Relaxed structures: P4/nmm SmSF(001) on Fm-3m NaCl(100)

1 cell of SmSF(001) on 1 of NaCl(100), with [010] along [011]; the film is strained by +1.5% and +1.5% in the plane and −1.2% along its normal. The learned potential PET-MAD placed the film on the substrate, for up to three pairs of terminations. DFT then relaxed up to 6 Å on each side of the interface, with the rest of the substrate held and the rest of the film rigid, and the same atoms of each slab alone.

The interface (7 Cl, 6 F, 7 Na, 6 S and 6 Sm atoms), relaxed in r2SCAN+rVV10:
32
Lattice="3.9255 0 0 0 3.9255 0 0 0 50.4" pbc="T T F"
Cl 1.966 1.96 6.571
Na 0.003 3.925 6.678
Na 1.974 1.968 9.385
Cl 0.003 3.925 9.416
Na 0 0 12.184
Cl 1.963 1.963 12.184
Cl 0 0 14.959
Na 1.963 1.963 14.959
Na 0 0 17.735
Cl 1.963 1.963 17.735
Na 1.962 1.956 20.538
Cl 3.924 3.919 20.488
Na 3.923 3.913 23.196
Cl 1.96 1.95 23.374
S 3.923 3.909 25.851
Sm 1.96 1.946 26.651
F 3.923 1.946 28.195
F 1.96 3.909 28.195
Sm 3.923 3.909 29.719
S 1.96 1.947 30.553
S 3.923 3.908 32.564
Sm 1.96 1.946 33.402
F 3.923 1.946 34.945
F 1.96 3.909 34.945
Sm 3.923 3.909 36.488
S 1.96 1.947 37.327
S 3.923 3.908 39.337
Sm 1.957 1.945 40.12
F 3.925 1.946 41.618
F 1.962 3.912 41.618
Sm 3.922 3.909 43.098
S 1.958 1.951 44.006

The strained slab of P4/nmm SmSF(001) alone (6 F, 6 S and 6 Sm atoms), relaxed in r2SCAN+rVV10:
18
Lattice="3.9255 0 0 0 3.9255 0 0 0 32" pbc="T T F"
S 3.918 3.894 6.809
Sm 1.955 1.931 7.73
F 3.918 1.93 9.257
F 1.955 3.894 9.257
Sm 3.918 3.893 10.783
S 1.955 1.93 11.616
S 3.918 3.891 13.626
Sm 1.955 1.929 14.464
F 3.918 1.929 16.008
F 1.955 3.892 16.007
Sm 3.918 3.892 17.55
S 1.955 1.93 18.389
S 3.918 3.891 20.399
Sm 1.952 1.928 21.182
F 3.92 1.929 22.681
F 1.957 3.895 22.68
Sm 3.917 3.892 24.161
S 1.953 1.934 25.069
